Relaxed structures: Al0.1875Ga0.8125As/Al0.0625Ga0.9375As0.8125Sb0.1875 on GaAs(001)

Each layer is strained to the substrate's lattice, and an alloy is one quasirandom cell.

Bulk Al0.0625Ga0.9375As0.8125Sb0.1875, strained in its (001) plane (1 Al, 13 As, 15 Ga and 3 Sb atoms), relaxed in r2SCAN+rVV10:
32
Lattice="7.9917 0 0 0 7.9917 0 0 0 11.6347" pbc="T T T"
Ga 3.912 3.996 0.646
Ga 0.093 4.093 0.723
Al 0.011 7.897 0.844
Ga 3.975 7.988 0.751
As 2.02 4.013 2.201
Sb 5.98 4.008 2.202
As 2.015 7.979 2.21
As 5.971 7.974 2.217
Ga 2.001 1.984 3.617
Ga 2.017 6.012 3.636
Ga 5.994 1.913 3.715
Ga 5.977 6.073 3.738
As 0.033 1.965 5.09
As 3.966 1.966 5.092
As 0.033 6.024 5.09
As 3.963 6.026 5.094
Ga 3.916 4.009 6.445
Ga 0.087 3.994 6.467
Ga 3.978 7.977 6.549
Ga 0.016 7.99 6.565
As 2.018 4.015 7.963
Sb 5.982 4.009 7.975
As 2.011 7.978 7.972
As 5.978 7.97 7.98
Ga 2.075 1.988 9.344
Ga 2.006 6.013 9.425
Ga 5.898 1.908 9.452
Ga 5.994 6.075 9.53
Sb 0.027 1.969 10.908
As 3.952 1.964 10.902
As 0.038 6.039 10.905
As 3.966 6.025 10.907

A superlattice of the two layers (6 Al, 44 As, 42 Ga and 4 Sb atoms), relaxed in r2SCAN:
96
Lattice="7.9917 0 0 0 7.9917 0 0 0 34.4209" pbc="T T T"
Al 0.024 -0.001 0.689
Ga 3.97 0.013 0.711
Ga 3.999 3.986 0.684
Ga 7.99 3.995 0.66
As 1.991 0.005 2.132
As 5.999 0.005 2.087
As 1.994 3.99 2.092
As 5.999 3.992 2.092
Ga 1.996 2.006 3.531
Ga 5.996 1.997 3.514
Ga 2 5.985 3.52
Ga 5.993 5.996 3.506
As 4 2.001 4.937
As 7.987 2.001 4.943
As 3.999 5.991 4.933
As 7.989 5.992 4.933
Al 7.989 3.999 6.348
Al -0.001 7.99 6.346
Ga 3.997 0 6.354
Ga 3.998 3.997 6.356
As 1.995 0 7.767
As 5.996 0 7.767
As 1.996 3.997 7.765
As 5.995 3.998 7.765
Ga 2.001 2 9.185
Ga 5.991 2.003 9.182
Ga 2.001 5.992 9.186
Ga 5.99 5.99 9.184
As 3.998 2.002 10.602
As 7.989 2 10.6
As 3.998 5.992 10.604
As 7.989 5.993 10.6
Ga 4.005 0.001 12.013
Al 7.98 0 12.01
Ga 0.001 3.997 12.021
Ga 3.995 3.996 12.024
As 1.995 0 13.4
As 5.994 0 13.445
As 1.999 3.996 13.444
As 5.992 3.997 13.442
Ga 2 1.975 14.834
Ga 2.001 6.017 14.835
Ga 5.99 2.003 14.863
Ga 5.991 5.989 14.867
As 0.015 1.98 16.262
As 3.98 1.982 16.27
As 0.016 6.013 16.268
As 3.98 6.01 16.274
Ga 0.09 3.992 17.644
Ga 4.002 0.002 17.728
Al 7.984 0.006 17.714
Ga 3.907 3.994 17.656
As 1.991 0.005 19.119
As 6.001 0.004 19.168
As 1.994 3.991 19.161
Sb 5.999 3.989 19.163
Ga 1.999 1.969 20.575
Ga 1.988 6.022 20.554
Ga 5.993 1.91 20.689
Ga 6.001 6.077 20.668
As 0.034 6.028 22.047
As 3.96 6.029 22.003
As 0.036 1.961 22.055
As 3.962 1.963 22.052
Ga 0.089 3.996 23.421
Ga 3.914 4.021 23.386
Ga 0.016 7.989 23.526
Ga 3.978 7.965 23.492
As 2.021 4.019 24.915
Sb 5.978 4.011 24.928
As 2.015 7.973 24.925
As 5.975 7.963 24.933
Ga 2.071 1.988 26.294
Ga 5.892 1.902 26.405
Ga 2.007 6.013 26.382
Ga 5.993 6.074 26.491
Sb 0.026 1.968 27.866
As 3.946 1.959 27.856
As 0.041 6.046 27.865
As 3.963 6.028 27.866
Ga 3.918 3.994 29.229
Ga 0.097 4.099 29.312
Al 0.021 7.898 29.449
Ga 3.963 7.988 29.352
As 2.029 4.014 30.783
Sb 5.98 4.011 30.786
As 2.017 7.972 30.84
As 5.969 7.969 30.804
Ga 2.003 2.007 32.22
Ga 5.995 1.912 32.289
Ga 2.032 5.982 32.255
Ga 5.967 6.072 32.329
As 0.02 1.981 33.675
As 3.982 1.986 33.681
As 0.021 6.008 33.678
As 3.981 6.007 33.732
